Relaxed structures: Pm-3m LaMg(100) on P21/m HfSe3(001)

4 cells of LaMg(100) on 3 of HfSe3(001), with [011] along [100]; the film is strained by −0.4% and −4.1% in the plane and +3.3% along its normal. The learned potential PET-MAD placed the film on the substrate, for up to three pairs of terminations. DFT then relaxed up to 6 Å on each side of the interface, with the rest of the substrate held and the rest of the film rigid, and the same atoms of each slab alone.

The interface (18 Hf, 12 La, 12 Mg and 54 Se atoms), relaxed in r2SCAN+rVV10:
96
Lattice="0 5.3766 0 -11.1691 0 0 0 0 51.2" pbc="T T F"
Se -10.245 2.143 6.822
Se -6.521 2.143 6.822
Se -2.799 2.143 6.822
Se -10.237 5.163 6.8
Se -6.514 5.163 6.8
Se -2.791 5.163 6.8
Hf -8.38 0.96 8.422
Hf -4.656 0.96 8.422
Hf -0.933 0.96 8.422
Se -8.377 3.65 9.412
Se -4.654 3.65 9.412
Se -0.93 3.65 9.412
Se -10.239 0.956 10.392
Se -6.516 0.956 10.392
Se -2.793 0.956 10.392
Hf -10.238 3.645 11.379
Hf -6.515 3.645 11.379
Hf -2.792 3.645 11.379
Se -8.377 2.452 12.976
Se -4.654 2.452 12.976
Se -0.931 2.452 12.976
Se -8.377 4.816 13.009
Se -4.654 4.816 13.009
Se -0.931 4.816 13.009
Se -10.238 1.014 16.219
Se -6.515 1.014 16.219
Se -2.792 1.014 16.219
Se -10.238 3.378 16.251
Se -6.515 3.378 16.251
Se -2.792 3.378 16.251
Hf -8.377 2.184 17.849
Hf -4.654 2.184 17.849
Hf -0.931 2.184 17.849
Se -8.377 4.875 18.828
Se -4.654 4.875 18.828
Se -0.931 4.875 18.828
Se -10.238 2.185 19.815
Se -6.515 2.185 19.815
Se -2.792 2.185 19.815
Hf -10.238 4.876 20.794
Hf -6.515 4.876 20.794
Hf -2.792 4.876 20.794
Se -8.377 0.67 22.424
Se -4.654 0.67 22.424
Se -0.931 0.67 22.424
Se -8.377 3.683 22.392
Se -4.654 3.683 22.392
Se -0.931 3.683 22.392
Se -10.238 2.244 25.634
Se -6.515 2.244 25.634
Se -2.792 2.244 25.634
Se -10.238 4.609 25.666
Se -6.515 4.609 25.666
Se -2.792 4.609 25.666
Hf -8.377 3.415 27.264
Hf -4.654 3.415 27.264
Hf -0.931 3.415 27.264
Se -8.361 0.728 28.264
Se -4.654 0.728 28.286
Se -0.947 0.728 28.265
Se -10.238 3.414 29.203
Se -6.493 3.414 29.237
Se -2.815 3.415 29.237
Hf -10.238 0.727 30.205
Hf -6.5 0.727 30.239
Hf -2.808 0.728 30.241
Se -8.4 2.072 31.741
Se -0.908 2.072 31.741
Se -8.4 4.758 31.741
Se -0.909 4.758 31.741
Se -4.656 2.06 31.942
Se -4.656 4.77 31.942
La -10.239 3.416 33.736
La -6.838 0.727 33.892
La -2.473 0.727 33.893
La -4.631 3.415 34.727
Mg -10.235 0.727 36.035
Mg -7.57 3.417 36.139
Mg -1.708 3.415 36.14
Mg -4.665 0.727 36.526
La -7.503 0.729 38.191
La -1.812 0.727 38.181
La -10.23 3.415 38.284
La -4.644 3.415 38.348
Mg -10.23 0.727 40.276
Mg -4.646 0.727 40.276
Mg -7.438 3.416 40.276
Mg -1.853 3.416 40.276
La -7.438 0.724 42.333
La -1.853 0.724 42.333
La -10.23 3.413 42.333
La -4.646 3.413 42.333
Mg -10.226 0.723 44.395
Mg -4.641 0.723 44.395
Mg -7.433 3.411 44.395
Mg -1.849 3.411 44.395

The strained slab of Pm-3m LaMg(100) alone (12 La and 12 Mg atoms), relaxed in r2SCAN+rVV10:
24
Lattice="0 5.3766 0 -11.1691 0 0 0 0 24" pbc="T T F"
La -7.438 0.729 7.004
La -1.849 0.728 7.006
La -10.229 3.417 7.006
La -4.641 3.413 7.005
Mg -10.227 0.729 8.923
Mg -4.643 0.725 8.918
Mg -7.436 3.417 8.918
Mg -1.851 3.416 8.922
La -7.434 0.729 10.904
La -1.854 0.728 10.904
La -10.226 3.416 10.905
La -4.644 3.414 10.905
Mg -10.228 0.729 12.93
Mg -4.644 0.729 12.93
Mg -7.436 3.417 12.93
Mg -1.852 3.417 12.93
La -7.436 0.726 14.987
La -1.851 0.726 14.987
La -10.228 3.415 14.987
La -4.644 3.415 14.987
Mg -10.224 0.725 17.049
Mg -4.639 0.725 17.049
Mg -7.432 3.413 17.049
Mg -1.847 3.413 17.049

The interface (18 Hf, 12 La, 12 Mg and 54 Se atoms), relaxed in r2SCAN+rVV10:
96
Lattice="0 5.3766 0 -11.1691 0 0 0 0 51.2" pbc="T T F"
Se -10.245 2.143 6.908
Se -6.521 2.143 6.908
Se -2.799 2.143 6.908
Se -10.237 5.163 6.886
Se -6.514 5.163 6.886
Se -2.791 5.163 6.886
Hf -8.38 0.96 8.508
Hf -4.656 0.96 8.508
Hf -0.933 0.96 8.508
Se -8.377 3.65 9.497
Se -4.654 3.65 9.497
Se -0.93 3.65 9.497
Se -10.239 0.956 10.478
Se -6.516 0.956 10.478
Se -2.793 0.956 10.478
Hf -10.238 3.645 11.465
Hf -6.515 3.645 11.465
Hf -2.792 3.645 11.465
Se -8.377 2.452 13.062
Se -4.654 2.452 13.062
Se -0.931 2.452 13.062
Se -8.377 4.816 13.094
Se -4.654 4.816 13.094
Se -0.931 4.816 13.094
Se -10.238 1.014 16.305
Se -6.515 1.014 16.305
Se -2.792 1.014 16.305
Se -10.238 3.378 16.337
Se -6.515 3.378 16.337
Se -2.792 3.378 16.337
Hf -8.377 2.184 17.935
Hf -4.654 2.184 17.935
Hf -0.931 2.184 17.935
Se -8.377 4.875 18.913
Se -4.654 4.875 18.913
Se -0.931 4.875 18.913
Se -10.238 2.185 19.901
Se -6.515 2.185 19.901
Se -2.792 2.185 19.901
Hf -10.238 4.876 20.88
Hf -6.515 4.876 20.88
Hf -2.792 4.876 20.88
Se -8.377 0.67 22.51
Se -4.654 0.67 22.51
Se -0.931 0.67 22.51
Se -8.377 3.683 22.477
Se -4.654 3.683 22.477
Se -0.931 3.683 22.477
Se -10.238 2.244 25.72
Se -6.515 2.244 25.72
Se -2.792 2.244 25.72
Se -10.238 4.609 25.752
Se -6.515 4.609 25.752
Se -2.792 4.609 25.752
Hf -8.377 3.415 27.35
Hf -4.654 3.415 27.35
Hf -0.931 3.415 27.35
Se -4.661 0.729 28.342
Se -8.393 0.729 28.377
Se -0.914 0.729 28.359
Se -10.252 3.417 29.329
Se -6.512 3.417 29.308
Se -2.783 3.416 29.29
Hf -6.504 0.731 30.327
Hf -2.79 0.731 30.284
Hf -10.264 0.73 30.379
Se -4.63 2.071 31.82
Se -4.629 4.766 31.818
Se -8.387 2.084 31.866
Se -0.966 2.08 31.945
Se -8.387 4.755 31.868
Se -0.967 4.758 31.945
Mg -2.783 0.735 33.612
Mg -10.283 3.424 33.551
Mg -7.609 0.736 34.049
Mg -5.112 3.426 34.143
La -2.131 3.428 36.139
La -10.65 0.739 36.218
La -4.973 0.738 36.342
La -7.939 3.427 36.252
Mg -7.85 0.739 38.277
Mg -2.192 0.74 38.283
Mg -10.639 3.428 38.321
Mg -4.998 3.428 38.282
La -10.608 0.74 40.277
La -5.023 0.74 40.277
La -7.815 3.428 40.277
La -2.231 3.428 40.277
Mg -7.813 0.738 42.319
Mg -2.228 0.738 42.319
Mg -10.605 3.426 42.319
Mg -5.021 3.426 42.319
La -10.605 0.735 44.24
La -5.021 0.735 44.24
La -7.813 3.423 44.24
La -2.229 3.423 44.24

The strained slab of Pm-3m LaMg(100) alone (12 La and 12 Mg atoms), relaxed in r2SCAN+rVV10:
24
Lattice="0 5.3766 0 -11.1691 0 0 0 0 24" pbc="T T F"
Mg -7.832 0.75 6.884
Mg -2.253 0.75 6.881
Mg -10.621 3.439 6.882
Mg -5.044 3.439 6.884
La -10.627 0.752 9.038
La -5.041 0.752 9.039
La -7.834 3.439 9.039
La -2.247 3.44 9.038
Mg -7.838 0.752 11.087
Mg -2.253 0.752 11.086
Mg -10.623 3.441 11.086
Mg -5.038 3.441 11.086
La -10.627 0.753 13.1
La -5.043 0.753 13.1
La -7.835 3.442 13.1
La -2.25 3.442 13.1
Mg -7.833 0.751 15.142
Mg -2.248 0.751 15.142
Mg -10.625 3.44 15.142
Mg -5.04 3.44 15.142
La -10.625 0.748 17.063
La -5.04 0.748 17.063
La -7.833 3.437 17.063
La -2.248 3.437 17.063
